Orthorhombic Rb3AuCl2 from first principles

This crystal was modelled from Rb3AuI2 (Immm; itself a constructed crystal) by replacing I by Cl.

We optimised the atoms and lattice with plane-wave HSE06 in VASP, keeping the symmetry. We then ran the hybrid DD-r2SCANH (VASP) on the result. For comparison we relaxed it with r2SCAN (VASP) and the machine-learned potential PET-OMAD-S.

Computing times, on virtual CPUs of a shared Intel Xeon server
Method | k-points | One run
HSE06 (VASP) | 3×3×3 | 6.8 min on 2 CPUs
r2SCAN (VASP) | 5×5×5 | 3.8 min on 1 CPU
TPSS (VASP) | 5×5×5 | 3.9 min on 1 CPU
DD-r2SCANH (VASP) | 3×3×3 | 4.1 min on 2 CPUs
PET-OMAD-S | n/a | under 1 s on 1 CPU
One run is the wall time to compute the 6-atom cell from scratch, at fixed geometry with those k-points, plus any analysis of its bands, orbitals and charges, which differs between methods. One run of DD-r2SCANH (VASP) leaves out the run for its permittivity. Semilocal runs correct the energies, forces and stresses of HSE06 (VASP) for a coarse k-mesh, and a single run's time leaves them out.

The DD-r2SCANH k-mesh misses a band edge, which was reached by a step of 0.31 eV along the r2SCAN bands. DD-r2SCANH is a dielectric-dependent global hybrid on r2SCAN, whose share of exact exchange is 1/ε∞. By the cell's electronic permittivity in PBEsol, 1/ε∞ is 36.5%. The HSE06 k-mesh is coarse, which can put its gap about 0.05 eV off.

Band gap (eV): HSE06 gives 3.76, r2SCAN gives 3.64, DD-r2SCANH gives 5.21
Formation energy (eV/atom): HSE06 gives −1.425, r2SCAN gives −1.555, PET-OMAD-S gives −1.309
Volume per atom (Å³): HSE06 gives 39.61, r2SCAN gives 38.07, PET-OMAD-S gives 36.91
Bulk modulus (GPa): PET-OMAD-S gives 13
Harmonic-mean hole mass (m_e): r2SCAN gives 1.56
Shear modulus (GPa): PET-OMAD-S gives 7
Debye temperature from elasticity (K): PET-OMAD-S gives 134

At 0 K, PBEsol in the program VASP finds no imaginary vibration at the zone centre.

data_Rb3AuCl2
_symmetry_space_group_name_H-M 'Immm'
_symmetry_Int_Tables_number 71
_cell_length_a 4.785
_cell_length_b 6.832
_cell_length_c 14.54
_cell_angle_alpha 90
_cell_angle_beta 90
_cell_angle_gamma 90
loop_
_atom_site_label
_atom_site_fract_x
_atom_site_fract_y
_atom_site_fract_z
Rb1 0 0 0
Rb2 0 0 0.322
Cl1 0.5 0 0.1655
Au1 0 0.5 0